Relaxed point defects in Sn5B2O13 (P2)

Each is one defect in a periodic cell, named by the atoms that it adds and removes. Nearby atoms may have rearranged, and its site needn't be the most stable one. Unless it was free, the lattice is the bulk crystal's, which may come from another functional.

One Sn vacancy (B16O104Sn39, charge -3, atomic moments summing to 0.8 μB), loosely relaxed in r2SCAN:
159
Lattice="6.7044 -6.4363 0.0088 6.7044 6.4363 0.0088 2.7253 0 21.4302" pbc="T T T"
O 5.053 -3.175 0.328
O 5.06 0.047 0.331
O 11.757 0.044 0.335
O 5.067 3.27 0.33
O 2.986 -1.571 1.534
O 9.685 -1.556 1.53
O 2.99 1.662 1.49
O 7.054 -4.78 1.6
Sn 5.016 -1.561 1.61
Sn 11.718 -1.555 1.621
O 7.057 -1.547 1.626
Sn 5.014 1.663 1.607
O 9.683 1.654 1.565
Sn 11.722 1.654 1.621
Sn 8.38 -3.167 1.709
O 7.062 1.666 1.675
O 7.062 4.88 1.67
Sn 1.689 0.065 1.751
Sn 8.388 0.05 1.767
Sn 8.392 3.275 1.785
O 4.943 -3.164 2.95
O 4.951 0.064 2.952
O 11.604 0.056 2.964
O 4.917 3.278 2.952
O 8.596 -3.342 3.634
O 8.606 -0.153 3.732
O 2.006 -0.077 3.673
O 8.644 3.089 3.751
B 5.383 -2.988 4.324
B 5.355 0.22 4.333
B 12.089 0.208 4.334
B 5.346 3.426 4.329
O 6.615 -5.636 4.355
O 6.571 -2.309 4.405
O 6.575 0.869 4.446
O 6.577 4.041 4.412
B 7.846 -2.878 4.656
B 1.117 0.14 4.681
B 7.779 0.217 4.717
B 7.788 3.434 4.723
O 4.623 -3.443 5.295
O 4.596 -0.23 5.296
O 11.324 -0.216 5.314
O 4.587 2.998 5.3
O 8.298 -2.964 5.903
O 1.347 -0.299 5.909
O 8.105 0.003 6.047
O 8.083 3.196 6.059
Sn 4.738 -3.29 7.333
Sn 4.668 -0.055 7.328
Sn 11.457 -0.062 7.343
Sn 4.641 3.136 7.333
Sn 8.073 -1.757 7.433
O 3.412 -1.707 7.429
O 6.011 -1.644 7.376
O 3.431 1.525 7.415
O 10.08 1.546 7.432
O 12.698 1.547 7.358
O 6.05 1.552 7.383
Sn 8.064 1.572 7.413
O 6 4.716 7.408
Sn 8.057 4.889 7.424
O 10.127 -1.629 7.483
O 8.038 -3.228 8.73
O 1.336 -0.085 8.72
O 8.048 -0.063 8.674
O 8.061 3.187 8.68
O 4.73 -3.268 9.454
O 4.731 -0.061 9.454
O 11.442 -0.047 9.466
O 4.719 3.164 9.457
Sn 8.068 -3.266 10.665
Sn 4.715 -1.661 10.743
Sn 11.42 -1.659 10.744
Sn 8.068 -0.046 10.699
Sn 4.702 1.556 10.727
Sn 11.433 1.561 10.744
Sn 8.068 3.182 10.7
Sn 8.065 6.403 10.666
O 9.369 -4.872 10.843
O 6.763 -1.632 10.849
O 9.373 -1.632 10.824
O 6.771 1.566 10.778
O 9.365 1.567 10.759
O 6.761 4.766 10.847
O 9.372 4.768 10.826
O 6.765 -4.868 10.863
O 11.414 -3.269 12.081
O 4.709 -0.041 12.076
O 11.401 -0.041 12.085
O 11.4 3.168 12.089
O 8.087 -3.245 12.772
O 8.087 -0.019 12.787
O 14.788 -0.041 12.781
O 8.086 3.17 12.788
Sn 8.073 -4.855 13.988
Sn 8.073 -1.638 14.001
Sn 8.072 1.581 14.033
Sn 8.072 4.8 14.002
O 10.107 -4.86 14.129
Sn 11.436 -3.252 14.123
O 6.043 -1.646 14.069
O 10.107 -1.64 14.126
O 12.747 -1.648 14.078
Sn 4.732 -0.034 14.12
Sn 11.439 -0.034 14.128
O 6.042 1.571 14.074
O 10.108 1.577 14.137
O 12.747 1.571 14.082
Sn 11.44 3.183 14.134
O 10.107 4.793 14.129
O 8.024 -3.223 15.392
O 8.025 -0.011 15.404
O 14.732 0 15.4
O 8.027 3.221 15.402
O 11.568 -3.389 16.135
O 4.865 -0.174 16.132
O 11.567 -0.169 16.142
O 11.57 3.047 16.148
B 8.356 -2.987 16.737
B 8.357 0.227 16.75
B 15.063 0.233 16.747
B 8.36 3.455 16.749
O 9.561 -2.327 16.948
O 9.564 -5.548 16.954
O 9.56 0.889 16.959
O 9.565 4.11 16.961
B 10.783 -2.969 17.104
B 4.08 0.244 17.101
B 10.785 0.253 17.111
B 10.787 3.468 17.118
O 7.531 -3.349 17.708
O 7.527 -0.131 17.715
O 14.235 -0.131 17.715
O 7.532 3.088 17.713
O 11.163 -3.147 18.463
O 4.459 0.063 18.461
O 11.166 0.078 18.472
O 11.164 3.288 18.479
O 9.049 -4.78 19.722
Sn 7.721 -3.17 19.692
O 9.048 -1.559 19.725
Sn 7.718 0.048 19.698
Sn 14.424 0.049 19.7
O 9.048 1.658 19.735
Sn 7.72 3.267 19.696
O 9.049 4.876 19.73
Sn 4.385 -1.559 19.848
O 6.418 -1.568 19.838
O 13.122 -1.566 19.839
Sn 11.088 -1.548 19.833
Sn 4.384 1.658 19.827
O 6.418 1.652 19.832
O 13.122 1.652 19.845
Sn 11.088 1.667 19.857
O 11.044 -3.165 21.066
O 4.346 0.047 21.082
O 11.048 0.051 21.094
O 11.046 3.266 21.108

One interstitial O atom (B16O105Sn40, charge -2), loosely relaxed in r2SCAN:
161
Lattice="6.7044 -6.4363 0.0088 6.7044 6.4363 0.0088 2.7253 0 21.4302" pbc="T T T"
O 5.074 -3.197 0.323
O 5.07 0.014 0.333
O 11.76 -0.025 0.377
O 5.078 3.254 0.38
O 2.973 -1.617 1.511
O 2.962 1.596 1.521
O 9.651 1.653 1.49
O 7.055 -4.818 1.644
Sn 5.011 -1.592 1.594
O 9.688 -1.637 1.594
Sn 5.009 1.626 1.628
Sn 11.704 1.637 1.6
O 7.073 4.839 1.624
Sn 8.387 -3.226 1.746
O 7.063 -1.595 1.706
Sn 1.68 0.001 1.733
O 7.067 1.579 1.721
Sn 8.354 3.225 1.736
Sn 8.433 0 1.767
Sn 11.735 -1.579 1.866
O 11.422 0.208 2.942
O 4.933 -3.166 2.968
O 4.805 -0.021 2.96
O 4.898 3.111 2.978
O 8.569 -3.456 3.727
O 1.89 -0.157 3.709
O 8.725 -0.197 3.746
O 8.645 3.217 3.707
O 5.708 4.966 4.049
B 5.309 -3.022 4.328
B 11.995 -0.094 4.33
B 5.255 0.09 4.305
O 6.561 0.421 4.4
B 5.321 3.592 4.399
O 6.505 -5.663 4.473
O 6.553 -2.431 4.513
B 1.018 0.206 4.641
B 7.767 -3.054 4.692
B 7.826 0.056 4.681
O 6.523 2.933 4.827
B 7.83 3.159 4.753
O 4.492 -3.321 5.32
O 4.435 -0.115 5.327
O 4.293 3.366 5.329
O 11.075 0.087 5.367
O 1.432 0.024 6.025
O 8.147 -3.198 6.058
O 8.174 0.008 6.065
O 8.407 3.23 6.083
Sn 4.697 3.239 7.241
Sn 4.702 -3.215 7.305
O 6.051 -1.598 7.345
Sn 4.72 0.014 7.308
Sn 11.409 0.013 7.28
O 6.047 1.618 7.34
O 6.069 4.835 7.306
O 6.05 -4.798 7.374
Sn 8.082 -4.823 7.377
Sn 8.096 -1.593 7.408
Sn 8.095 1.637 7.399
Sn 8.107 4.845 7.368
O 3.429 -1.588 7.51
O 3.405 1.606 7.465
O 10.104 -1.585 7.582
O 10.115 1.625 7.579
O 8.046 -3.215 8.67
O 1.349 0.008 8.658
O 8.018 0.025 8.677
O 8.028 3.248 8.679
O 4.784 -3.192 9.415
O 4.782 0.018 9.409
O 11.505 0.014 9.402
O 4.78 3.229 9.381
O 9.386 -4.815 10.71
Sn 8.09 -3.207 10.701
Sn 4.739 -1.588 10.707
O 9.381 -1.592 10.709
Sn 11.442 -1.594 10.683
Sn 1.382 0.013 10.695
Sn 8.089 0.022 10.707
Sn 4.739 1.633 10.687
O 9.385 1.63 10.711
Sn 11.444 1.618 10.695
Sn 8.086 3.239 10.71
O 9.387 4.844 10.716
O 6.797 -4.812 10.757
O 6.799 -1.593 10.758
O 6.796 1.63 10.763
O 6.794 4.845 10.763
O 11.414 -3.197 12.025
O 4.714 0.024 12.026
O 11.413 0.013 12.027
O 11.418 3.23 12.033
O 8.11 -3.199 12.763
O 8.111 0.031 12.768
O 14.815 0.019 12.781
O 8.111 3.246 12.777
Sn 8.08 -4.801 14.03
O 6.053 -1.599 13.991
Sn 8.081 -1.577 14.018
O 12.756 -1.6 14.008
O 6.051 1.62 13.998
Sn 8.079 1.646 14.036
O 12.755 1.617 14.005
Sn 8.079 4.86 14.049
O 10.118 -4.81 14.078
Sn 11.448 -3.204 14.1
O 10.116 -1.594 14.076
Sn 4.741 0.011 14.097
Sn 11.447 0.009 14.1
O 10.117 1.625 14.083
Sn 11.447 3.231 14.106
O 10.116 4.843 14.082
O 8.021 -3.169 15.375
O 8.023 0.045 15.381
O 14.72 0.05 15.411
O 8.008 3.263 15.406
O 11.613 -3.356 16.103
O 4.911 -0.136 16.095
O 11.609 -0.137 16.104
O 11.623 3.079 16.105
B 8.389 -2.965 16.735
B 8.387 0.251 16.743
B 15.092 0.262 16.777
B 8.392 3.468 16.772
O 9.608 -5.527 16.906
O 9.601 -2.314 16.898
O 9.599 0.902 16.908
O 9.611 4.118 16.898
B 10.816 -2.972 17.086
B 4.117 0.253 17.08
B 10.816 0.25 17.09
B 10.824 3.463 17.089
O 7.582 -3.366 17.694
O 7.577 -0.146 17.701
O 14.294 -0.12 17.749
O 7.606 3.075 17.749
O 11.164 -3.186 18.439
O 4.477 0.04 18.43
O 11.172 0.037 18.443
O 11.177 3.246 18.44
O 9.064 -4.818 19.727
Sn 7.743 -3.215 19.692
O 9.063 -1.598 19.712
Sn 7.737 0.012 19.703
O 9.068 1.61 19.737
O 9.07 4.839 19.702
Sn 4.396 -1.599 19.823
O 6.434 -1.608 19.806
Sn 11.103 -1.598 19.834
O 13.131 -1.611 19.816
Sn 14.444 -0.004 19.768
Sn 4.397 1.621 19.833
O 6.432 1.616 19.824
O 13.138 1.615 19.835
Sn 7.749 3.23 19.77
Sn 11.104 1.615 19.85
O 11.054 -3.205 21.074
O 4.358 0.004 21.056
O 11.067 -0.006 21.085
O 11.034 3.227 21.064

One interstitial O atom (B16O105Sn40, charge -1, atomic moments summing to 0.9 μB), loosely relaxed in r2SCAN:
161
Lattice="6.7044 -6.4363 0.0088 6.7044 6.4363 0.0088 2.7253 0 21.4302" pbc="T T T"
O 5.066 -3.182 0.346
O 11.758 0.044 0.325
O 5.067 3.257 0.325
O 5.077 0.075 0.357
O 2.973 -1.576 1.495
O 9.648 -1.583 1.518
O 2.966 1.642 1.53
O 9.67 1.644 1.545
Sn 4.997 -1.554 1.595
Sn 11.695 -1.56 1.609
Sn 11.71 1.642 1.637
O 7.056 -4.792 1.68
Sn 8.379 -3.187 1.747
Sn 1.683 0.032 1.74
Sn 5.003 1.69 1.666
O 7.056 4.856 1.726
O 7.042 -1.566 1.763
Sn 8.39 0.034 1.766
O 7.062 1.638 1.751
Sn 8.388 3.259 1.769
O 11.607 0.051 2.932
O 4.848 3.328 2.95
O 4.923 -3.172 2.977
O 4.772 0.041 2.973
O 8.611 -3.385 3.727
O 1.921 -0.124 3.714
O 8.78 -0.066 3.737
O 8.818 3.316 3.729
B 5.296 -3.071 4.343
B 12.132 -0.091 4.312
B 5.231 0.059 4.322
O 6.563 0.211 4.407
O 6.618 2.787 4.386
B 5.391 3.536 4.363
O 6.552 -5.615 4.474
O 6.542 -2.518 4.547
O 5.855 4.956 4.517
B 7.783 -3.073 4.704
B 7.859 0.033 4.684
B 1.071 0.235 4.66
B 7.885 3.143 4.655
O 4.474 -3.391 5.33
O 4.397 -0.092 5.339
O 11.143 -0.012 5.337
O 4.444 3.182 5.33
O 1.446 0.032 6.035
O 8.186 -3.215 6.064
O 8.217 -0.006 6.062
O 8.233 3.223 6.05
Sn 4.712 -3.228 7.316
O 6.05 -1.613 7.325
Sn 4.714 -0.004 7.314
Sn 11.431 -0.001 7.336
O 6.054 1.591 7.311
Sn 4.711 3.212 7.277
O 6.051 -4.822 7.365
Sn 8.093 -4.827 7.402
Sn 8.098 -1.608 7.414
Sn 8.092 1.614 7.4
O 6.056 4.829 7.359
Sn 8.096 4.834 7.361
O 3.42 -1.618 7.468
O 10.126 -1.603 7.506
O 3.417 1.597 7.481
O 10.12 1.597 7.495
O 8.051 -3.22 8.675
O 1.356 -0.011 8.654
O 8.041 0.003 8.674
O 8.049 3.228 8.658
O 4.77 -3.218 9.41
O 4.773 -0.006 9.403
O 11.48 0.002 9.421
O 4.775 3.216 9.388
O 6.793 -4.827 10.748
O 9.382 -4.828 10.706
Sn 8.086 -3.219 10.716
Sn 4.735 -1.609 10.713
O 6.794 -1.608 10.748
O 9.381 -1.607 10.708
Sn 11.441 -1.615 10.709
Sn 1.38 0 10.697
Sn 8.085 0.004 10.715
Sn 4.735 1.612 10.694
O 6.792 1.611 10.743
O 9.383 1.61 10.708
Sn 11.44 1.609 10.727
Sn 8.084 3.219 10.7
O 6.793 4.827 10.75
O 9.382 4.827 10.712
O 11.415 -3.219 12.028
O 4.715 0.005 12.021
O 11.415 -0.005 12.036
O 11.42 3.219 12.04
O 8.104 -3.207 12.77
O 8.104 0.009 12.771
O 14.808 0.01 12.771
O 8.104 3.224 12.761
Sn 8.079 -4.811 14.027
O 6.047 -1.608 14.009
Sn 8.078 -1.591 14.035
O 12.751 -1.61 14.015
O 6.048 1.612 14.007
Sn 8.079 1.627 14.031
O 12.752 1.61 14.018
Sn 8.079 4.842 14.019
O 10.117 -4.821 14.074
Sn 11.444 -3.215 14.109
O 10.116 -1.604 14.078
Sn 4.741 0.005 14.1
Sn 11.445 0.002 14.114
O 10.118 1.615 14.077
Sn 11.445 3.221 14.119
O 10.118 4.834 14.074
O 8.019 -3.186 15.386
O 8.014 0.034 15.39
O 14.725 0.031 15.385
O 8.021 3.254 15.38
O 11.589 -3.36 16.112
O 4.891 -0.145 16.103
O 11.595 -0.144 16.117
O 11.596 3.074 16.119
B 8.371 -2.962 16.749
B 15.078 0.25 16.748
B 8.374 3.471 16.743
B 8.373 0.252 16.753
O 9.584 -5.534 16.911
O 9.581 -2.307 16.917
O 9.585 0.907 16.913
O 9.585 4.122 16.916
B 10.8 -2.957 17.093
B 4.098 0.254 17.083
B 10.802 0.258 17.096
B 10.804 3.476 17.099
O 7.553 -3.338 17.708
O 7.563 -0.131 17.718
O 14.256 -0.128 17.704
O 7.554 3.09 17.7
O 11.161 -3.152 18.449
O 4.457 0.059 18.439
O 11.16 0.062 18.454
O 11.166 3.282 18.455
O 9.044 -4.785 19.709
Sn 7.719 -3.18 19.704
O 9.043 -1.57 19.746
Sn 7.722 0.043 19.716
Sn 14.425 0.039 19.697
O 9.046 1.648 19.715
Sn 7.721 3.256 19.695
O 9.044 4.867 19.716
Sn 4.378 -1.567 19.837
O 6.417 -1.573 19.84
Sn 11.087 -1.561 19.843
O 13.12 -1.575 19.827
O 6.413 1.643 19.816
O 13.118 1.644 19.829
Sn 4.379 1.655 19.824
Sn 11.083 1.654 19.846
O 11.021 -3.178 21.085
O 4.322 0.043 21.077
O 11.024 0.043 21.099
O 11.025 3.256 21.098

One interstitial B atom (B17O104Sn40, charge +3), loosely relaxed in r2SCAN:
161
Lattice="6.7044 -6.4363 0.0088 6.7044 6.4363 0.0088 2.7253 0 21.4302" pbc="T T T"
O 4.944 -3.338 0.341
O 4.987 -0.126 0.324
O 4.925 3.113 0.341
O 11.663 -0.096 0.359
Sn 11.639 -1.707 1.542
Sn 4.943 1.49 1.534
Sn 4.96 -1.724 1.564
Sn 8.238 -0.113 1.646
O 6.985 1.53 1.638
Sn 11.656 1.511 1.589
O 6.993 -4.958 1.701
O 2.931 -1.727 1.661
O 7.012 -1.746 1.701
Sn 1.607 -0.136 1.729
O 9.601 1.421 1.747
O 2.931 1.465 1.669
Sn 8.337 3.105 1.735
Sn 8.332 -3.358 1.765
O 9.597 -1.676 1.774
O 6.968 4.694 1.762
O 5.11 -0.087 2.938
O 4.922 -3.309 2.969
O 11.624 -0.093 3.032
O 4.884 3.136 2.986
O 1.763 -0.3 3.733
O 8.526 2.919 3.731
O 8.453 -3.601 3.77
O 7.297 0.079 3.882
B 5.849 0.042 4.117
B 5.277 -3.075 4.316
B 12.064 0.179 4.295
B 5.22 3.477 4.26
O 6.501 -5.571 4.531
O 6.49 -2.427 4.515
O 9.244 -1.045 4.606
B 7.704 -3.058 4.714
B 1.043 0.242 4.685
B 7.791 3.306 4.74
O 6.465 3.716 4.697
B 8.2 -0.232 4.872
O 10.951 -2.677 5.249
O 4.478 -3.409 5.316
O 5.257 0.23 5.275
O 11.344 -0.259 5.401
B 10.335 -1.364 5.464
O 1.439 0.13 6.035
O 8.112 -3.106 6.081
O 8.266 3.303 6.074
O 7.968 0.126 6.171
O 10.093 -1.418 6.989
O 3.472 -1.438 7.23
O 3.503 1.726 7.199
O 6.109 -4.683 7.347
Sn 4.689 -3.116 7.299
Sn 4.827 0.125 7.26
O 6.108 1.798 7.341
Sn 8.163 -4.719 7.403
O 6.03 -1.545 7.376
O 10.167 1.634 7.404
Sn 4.777 3.315 7.41
O 6.063 4.923 7.358
Sn 8.158 4.941 7.391
Sn 8.009 -1.524 7.51
Sn 11.585 0.169 7.503
Sn 8.147 1.735 7.491
O 1.39 0.107 8.631
O 8.249 -3.128 8.675
O 8.121 0.092 8.7
O 8.152 3.364 8.673
O 4.746 0.121 9.336
O 4.696 -3.135 9.364
O 11.361 -3.078 9.415
O 11.413 0.059 9.469
O 6.786 -1.529 10.625
O 6.778 1.72 10.644
Sn 8.067 -6.34 10.73
O 6.772 -4.726 10.651
O 9.371 -4.745 10.683
Sn 4.723 -1.512 10.685
O 9.371 -1.51 10.717
Sn 4.72 1.685 10.732
O 9.366 1.704 10.687
Sn 8.087 3.325 10.748
O 6.77 4.919 10.684
O 9.371 4.938 10.672
Sn 8.09 -3.13 10.758
Sn 11.424 -1.525 10.844
Sn 8.068 0.097 10.767
Sn 11.418 1.722 10.775
O 11.401 -3.164 12.044
O 4.722 0.073 11.998
O 11.405 3.334 12.02
O 11.402 0.11 12.057
O 8.066 -3.135 12.777
O 8.057 0.084 12.781
O 14.765 0.087 12.773
O 8.071 3.302 12.771
Sn 8.042 -4.743 14.05
O 6.017 -1.539 13.988
O 12.712 -1.543 13.981
O 6.014 1.675 13.987
O 12.716 1.686 13.993
Sn 8.04 4.918 14.042
O 10.084 -4.758 14.07
Sn 8.044 -1.524 14.057
O 10.087 -1.535 14.069
Sn 4.712 0.07 14.119
Sn 8.042 1.7 14.054
O 10.083 1.691 14.07
Sn 11.412 3.301 14.127
O 10.081 4.908 14.068
Sn 11.413 -3.152 14.152
Sn 11.415 0.081 14.151
O 7.984 -3.125 15.389
O 7.982 0.098 15.386
O 14.676 0.095 15.394
O 7.973 3.322 15.383
O 11.594 -3.353 16.137
O 4.882 -0.123 16.116
O 11.595 -0.136 16.131
O 11.581 3.098 16.118
B 8.355 0.238 16.747
B 8.343 3.46 16.745
B 8.351 -2.991 16.753
B 15.054 0.233 16.756
O 9.559 -5.561 16.946
O 9.567 0.878 16.942
O 9.554 4.099 16.948
O 9.565 -2.355 16.956
B 10.771 -3.029 17.112
B 4.065 0.206 17.095
B 10.77 0.199 17.102
B 10.764 3.428 17.095
O 7.549 -3.473 17.686
O 14.259 -0.256 17.694
O 7.559 -0.249 17.683
O 7.544 2.973 17.68
O 11.113 -3.3 18.471
O 4.4 -0.062 18.46
O 11.104 -0.073 18.459
O 11.108 3.159 18.456
Sn 7.673 -3.328 19.668
Sn 7.681 -0.115 19.663
Sn 14.387 -0.109 19.675
Sn 7.671 3.111 19.66
O 9 -4.931 19.8
Sn 4.342 -1.696 19.811
O 6.378 -1.719 19.822
O 9.003 -1.725 19.792
Sn 11.044 -1.71 19.807
O 13.082 -1.714 19.849
Sn 4.34 1.516 19.837
O 6.38 1.495 19.837
O 8.998 1.511 19.79
Sn 11.042 1.53 19.795
O 13.08 1.494 19.836
O 8.999 4.717 19.809
O 11.052 -3.313 21.125
O 4.316 -0.111 21.103
O 11.019 -0.099 21.064
O 11.051 3.114 21.103

One interstitial Sn atom (B16O104Sn41, charge +4), loosely relaxed in r2SCAN:
161
Lattice="6.7044 -6.4363 0.0088 6.7044 6.4363 0.0088 2.7253 0 21.4302" pbc="T T T"
O 5.12 -3.202 0.342
O 5.104 -0.002 0.339
O 11.783 0.054 0.323
O 5.025 3.175 0.296
Sn 11.889 -1.61 1.352
Sn 5.026 1.599 1.543
O 3.019 -1.596 1.607
Sn 5.032 -1.601 1.576
Sn 8.326 0.049 1.623
O 9.702 1.547 1.621
Sn 11.726 1.64 1.562
Sn 8.344 -3.23 1.655
O 7.109 -1.592 1.743
Sn 1.741 0.009 1.738
O 7.064 1.646 1.748
O 2.994 1.674 1.726
Sn 8.465 3.224 1.743
O 7.131 4.831 1.735
O 7.063 -4.814 1.82
O 9.797 -1.588 1.943
O 4.951 0.036 2.946
O 5.016 3.353 2.93
O 4.873 -3.216 2.95
O 11.656 -0.065 2.993
O 1.876 -0.131 3.729
O 8.722 2.968 3.722
O 8.626 -3.035 3.807
O 8.56 -0.176 3.768
Sn 10.031 -1.558 4.098
B 5.499 3.479 4.244
B 5.201 -3.048 4.319
B 5.298 0.222 4.304
B 12.08 0.242 4.295
O 6.445 -2.412 4.448
O 6.542 0.882 4.446
O 6.539 -5.57 4.535
O 6.707 3.964 4.506
B 1.075 0.207 4.714
B 7.947 3.352 4.713
B 7.625 -2.955 4.785
B 7.692 0.244 4.768
O 11.184 -0.225 5.229
O 4.464 3.465 5.165
O 4.465 -3.468 5.315
O 4.526 -0.143 5.293
O 8.017 -3.204 6.071
O 1.395 -0.005 6.052
O 8.071 -0.02 6.056
O 8.23 3.188 6.067
O 5.982 1.641 7.203
Sn 4.636 -3.26 7.334
O 5.975 -1.64 7.294
O 10.016 -1.626 7.265
Sn 4.655 -0.016 7.315
O 3.355 1.628 7.271
O 12.684 1.552 7.304
O 5.977 4.807 7.268
O 3.365 -1.631 7.385
Sn 11.37 -0.032 7.447
O 10.056 1.529 7.399
Sn 4.654 3.211 7.4
Sn 8.045 4.805 7.43
Sn 8.02 -4.866 7.458
Sn 7.971 -1.633 7.544
Sn 8.024 1.608 7.466
O 8.03 -3.27 8.686
O 1.304 -0.035 8.66
O 7.983 0.002 8.684
O 7.98 3.21 8.67
O 4.701 -3.257 9.381
O 4.705 0.003 9.361
O 11.399 -0.044 9.448
O 4.684 3.208 9.41
O 6.74 -4.854 10.701
O 9.334 -4.854 10.669
Sn 4.684 -1.63 10.703
O 6.746 -1.634 10.667
O 9.328 -1.632 10.658
Sn 4.685 1.577 10.745
O 6.741 1.591 10.697
O 9.331 1.586 10.667
Sn 8.039 3.198 10.746
O 6.738 4.804 10.715
O 9.334 4.805 10.66
Sn 8.038 -3.249 10.767
Sn 11.387 -1.637 10.795
Sn 8.035 -0.019 10.767
Sn 14.743 -0.027 10.754
Sn 11.387 1.597 10.768
O 11.366 -3.254 12.038
O 4.681 -0.036 12.008
O 11.367 -0.016 12.045
O 11.38 3.212 12.025
O 8.071 -3.228 12.784
O 8.07 -0.021 12.784
O 14.775 -0.01 12.778
O 8.074 3.2 12.769
Sn 8.054 -4.835 14.039
O 6.025 -1.634 14.009
O 12.727 -1.636 14.001
O 6.026 1.581 13.996
Sn 8.056 1.603 14.038
O 12.729 1.589 14.012
Sn 8.055 4.821 14.02
O 10.093 -4.851 14.076
Sn 11.421 -3.244 14.12
Sn 8.054 -1.617 14.056
O 10.093 -1.631 14.08
Sn 4.719 -0.022 14.11
Sn 11.421 -0.019 14.123
O 10.093 1.592 14.075
Sn 11.419 3.199 14.121
O 10.094 4.812 14.079
O 8.019 -3.216 15.396
O 8.018 0.012 15.392
O 14.723 0.004 15.387
O 8.035 3.234 15.375
O 11.582 -3.409 16.114
O 4.87 -0.184 16.118
O 11.575 -0.18 16.117
O 11.557 3.043 16.128
B 8.363 -3.017 16.746
B 8.362 0.214 16.742
B 15.068 0.195 16.733
B 8.359 3.435 16.724
O 9.559 -5.589 16.976
O 9.57 -2.371 16.977
O 9.564 0.87 16.97
O 9.55 4.087 16.997
B 10.795 -3.008 17.08
B 4.083 0.209 17.09
B 10.792 0.24 17.08
B 10.786 3.459 17.103
O 7.532 -3.416 17.7
O 7.536 -0.194 17.696
O 14.233 -0.226 17.68
O 7.507 3.024 17.659
O 11.206 0.054 18.449
O 11.211 -3.198 18.45
O 4.472 0.017 18.467
O 11.192 3.278 18.475
Sn 14.46 0.025 19.622
Sn 7.747 3.216 19.604
Sn 7.755 -3.199 19.657
Sn 11.129 -1.587 19.732
Sn 7.759 0.002 19.654
O 9.086 -4.809 19.782
Sn 4.423 -1.585 19.833
O 9.09 -1.6 19.773
Sn 4.425 1.622 19.781
O 9.083 1.62 19.774
Sn 11.131 1.647 19.783
O 9.064 4.836 19.85
O 6.457 -1.602 19.894
O 13.167 -1.6 19.904
O 6.456 1.603 19.869
O 13.165 1.618 19.886
O 11.126 -3.179 21.085
O 4.38 0.042 21.121
O 11.109 -0.012 21.062
O 11.091 3.216 21.12
